Relaxed structures: P63/mcm Ti5Si3(10-10) on Im-3m Ra(110)

1 cell of Ti5Si3(10-10) on 2 of Ra(110), with [0001] along [001]; the film is strained by +1.8% and −1.2% in the plane and +0.2% along its normal. The learned potential PET-MAD placed the film on the substrate, for up to three pairs of terminations. DFT then relaxed up to 6 Å on each side of the interface, with the rest of the substrate held and the rest of the film rigid, and the same atoms of each slab alone.

The interface (8 Ra, 12 Si and 20 Ti atoms), relaxed in r2SCAN+rVV10:
40
Lattice="3.0004 4.2433 0 -6.0009 4.2433 0 0 0 38.4" pbc="T T F"
Ra -2.94 2.118 6.617
Ra -4.441 6.362 6.617
Ra 0 0 10.52
Ra -1.5 4.243 10.52
Ra -3.279 2.328 14.139
Ra 1.215 2.332 14.143
Ra -2.058 4.663 17.844
Ra -0.35 0.274 17.948
Si 1.084 2.446 20.288
Si -4.049 2.894 20.285
Ti -1.486 2.668 20.799
Ti 0.019 4.797 20.797
Ti -2.954 5.303 21.209
Ti 0.005 0.028 21.339
Si -1.613 1.17 22.902
Ti -3.784 2.708 22.864
Ti 0.782 2.659 22.863
Si -1.4 4.206 22.886
Ti -0.016 0.042 24.511
Ti -3.01 5.344 24.49
Ti -1.514 2.694 25.023
Ti -0.014 4.815 25.025
Si 1.061 2.462 25.405
Si -4.088 2.924 25.406
Si -1.088 0.801 26.793
Si -1.939 4.586 26.793
Ti -4.513 4.816 27.182
Ti -3.015 6.938 27.18
Ti -3.018 2.163 27.695
Ti -0.01 3.218 27.694
Ti -0.81 0.608 29.286
Si -4.608 3.29 29.318
Ti -2.216 4.781 29.286
Si -4.418 6.345 29.319
Ti -3.03 2.187 30.983
Ti 0.014 3.214 30.983
Ti -4.514 4.821 31.429
Ti -3.014 6.942 31.437
Si -1.063 0.793 31.831
Si -1.958 4.609 31.83

The strained slab of P63/mcm Ti5Si3(10-10) alone (12 Si and 20 Ti atoms), relaxed in r2SCAN+rVV10:
32
Lattice="3.0004 4.2433 0 -6.0009 4.2433 0 0 0 25.6" pbc="T T F"
Si 1.026 2.496 7.054
Si -4.103 2.943 7.053
Ti -1.539 2.715 7.428
Ti -0.042 4.84 7.424
Ti -0.05 0.074 7.937
Ti -3.027 5.362 7.937
Si -1.638 1.188 9.556
Ti -3.813 2.733 9.599
Ti 0.73 2.697 9.599
Si -1.445 4.242 9.556
Ti -0.054 0.069 11.203
Ti -3.031 5.359 11.202
Ti -1.543 2.715 11.698
Ti -0.041 4.836 11.701
Si 1.032 2.483 12.107
Si -4.117 2.945 12.108
Si -1.118 0.822 13.496
Si -1.968 4.606 13.495
Ti -4.543 4.836 13.885
Ti -3.044 6.959 13.882
Ti -3.047 2.184 14.397
Ti -0.04 3.239 14.396
Ti -0.839 0.628 15.988
Si -4.637 3.311 16.02
Ti -2.246 4.802 15.988
Si -4.447 6.366 16.021
Ti -3.06 2.207 17.686
Ti -0.015 3.234 17.685
Ti -4.544 4.841 18.132
Ti -3.044 6.962 18.139
Si -1.093 0.814 18.533
Si -1.987 4.629 18.533

The interface (8 Ra, 12 Si and 20 Ti atoms), relaxed in r2SCAN+rVV10:
40
Lattice="3.0004 4.2433 0 -6.0009 4.2433 0 0 0 38.4" pbc="T T F"
Ra -2.94 2.118 6.727
Ra -4.441 6.362 6.727
Ra 0 0 10.63
Ra -1.5 4.243 10.63
Ra 1.451 2.156 14.247
Ra -0.048 6.397 14.238
Ra -0.05 0.047 17.958
Ra -1.67 4.363 17.961
Ti -2.428 1.738 20.603
Ti 0.703 2.702 20.601
Ti -3.864 4.341 21.085
Ti -2.362 6.465 21.08
Si -0.441 0.33 21.304
Si -1.284 4.112 21.307
Si -3.453 2.459 22.841
Si -4.274 6.225 22.84
Ti -0.863 2.22 23.14
Ti 0.638 4.342 23.141
Ti -5.38 3.824 23.708
Ti -2.348 4.86 23.707
Si -0.971 0.705 25.309
Ti -3.121 2.227 25.328
Ti 1.393 2.216 25.327
Si -0.757 3.737 25.308
Ti -5.375 3.812 26.941
Ti -2.355 4.875 26.938
Ti -0.864 2.222 27.441
Ti 0.635 4.344 27.442
Si -3.434 2.452 27.844
Si -4.295 6.237 27.843
Si -0.451 0.337 29.216
Si -1.281 4.107 29.217
Ti -3.867 4.345 29.611
Ti -2.365 6.466 29.613
Ti -2.377 1.703 30.165
Ti 0.648 2.739 30.164
Ti -0.076 0.07 31.647
Ti -1.654 4.381 31.649
Si -3.956 2.827 31.758
Si -3.774 5.867 31.759

The strained slab of P63/mcm Ti5Si3(10-10) alone (12 Si and 20 Ti atoms), relaxed in r2SCAN+rVV10:
32
Lattice="3.0004 4.2433 0 -6.0009 4.2433 0 0 0 25.6" pbc="T T F"
Ti -2.499 1.786 7.276
Ti 0.717 2.696 7.274
Si -0.466 0.349 7.678
Si -1.316 4.133 7.674
Ti -3.892 4.362 7.758
Ti -2.392 6.484 7.758
Si -3.491 2.487 9.487
Si -4.294 6.237 9.486
Ti -0.892 2.241 9.683
Ti 0.609 4.362 9.682
Ti -5.442 3.866 10.25
Ti -2.342 4.857 10.248
Si -1.003 0.727 11.885
Ti -3.141 2.241 11.934
Ti 1.356 2.241 11.934
Si -0.781 3.755 11.884
Ti -5.402 3.831 13.528
Ti -2.383 4.894 13.525
Ti -0.892 2.241 14.028
Ti 0.607 4.363 14.028
Si -3.461 2.471 14.43
Si -4.323 6.256 14.43
Si -0.479 0.356 15.802
Si -1.309 4.126 15.803
Ti -3.894 4.364 16.198
Ti -2.393 6.485 16.2
Ti -2.405 1.722 16.751
Ti 0.621 2.758 16.751
Ti -0.104 0.089 18.234
Ti -1.682 4.4 18.235
Si -3.984 2.846 18.344
Si -3.801 5.886 18.345

The interface (8 Ra, 12 Si and 20 Ti atoms), relaxed in r2SCAN+rVV10:
40
Lattice="3.0004 4.2433 0 -6.0009 4.2433 0 0 0 38.4" pbc="T T F"
Ra -2.94 2.118 6.685
Ra -4.441 6.362 6.685
Ra 0 0 10.588
Ra -1.5 4.243 10.588
Ra 0.037 6.31 14.083
Ra -4.452 6.3 14.363
Ra -1.388 4.092 17.703
Ra -2.89 8.327 18.404
Si -1.647 2.277 20.573
Si -1.15 5.814 20.583
Ti 0.697 3.904 20.8
Ti -3.492 4.185 20.801
Ti 0.08 1.364 22.258
Ti -2.878 6.728 22.259
Ti -1.399 4.045 22.697
Ti 0.102 6.168 22.843
Si 1.158 3.784 23.226
Si -3.956 4.307 23.226
Si -0.955 2.186 24.568
Si -1.842 5.904 24.568
Ti -4.399 6.167 24.999
Ti -2.899 8.288 24.969
Ti -2.915 3.51 25.501
Ti 0.117 4.579 25.501
Ti -0.672 1.953 27.114
Si 1.715 3.435 27.113
Si -4.513 4.656 27.112
Ti -2.125 6.133 27.113
Ti -2.919 3.526 28.71
Ti 0.124 4.564 28.713
Ti -4.398 6.166 29.288
Ti -2.9 8.288 29.289
Si -0.993 2.171 29.584
Si -1.801 5.921 29.584
Si 1.187 3.809 31.144
Si -3.979 4.28 31.139
Ti -1.397 4.044 31.346
Ti 0.102 6.166 31.345
Ti 0.026 1.448 31.776
Ti -2.82 6.64 31.777

The strained slab of P63/mcm Ti5Si3(10-10) alone (12 Si and 20 Ti atoms), relaxed in r2SCAN+rVV10:
32
Lattice="3.0004 4.2433 0 -6.0009 4.2433 0 0 0 25.6" pbc="T T F"
Si -1.524 2.5 7.215
Si -1.288 5.547 7.215
Ti -3.626 4.01 7.33
Ti 0.814 4.037 7.33
Ti 0.076 1.383 8.835
Ti -2.887 6.663 8.835
Ti -1.406 4.023 9.36
Ti 0.095 6.145 9.37
Si 1.181 3.783 9.773
Si -3.992 4.263 9.773
Si -1.83 5.911 11.15
Si -0.981 2.136 11.15
Ti -4.406 6.145 11.548
Ti -2.906 8.267 11.547
Ti -2.912 3.495 12.071
Ti 0.101 4.551 12.071
Ti -0.679 1.931 13.682
Si 1.708 3.413 13.682
Si -4.519 4.635 13.681
Ti -2.132 6.112 13.682
Ti -2.926 3.504 15.279
Ti 0.117 4.543 15.282
Ti -4.405 6.145 15.856
Ti -2.906 8.267 15.857
Si -1 2.15 16.152
Si -1.808 5.899 16.153
Si 1.181 3.788 17.713
Si -3.986 4.258 17.707
Ti -1.403 4.022 17.915
Ti 0.095 6.145 17.914
Ti 0.019 1.427 18.345
Ti -2.827 6.619 18.346
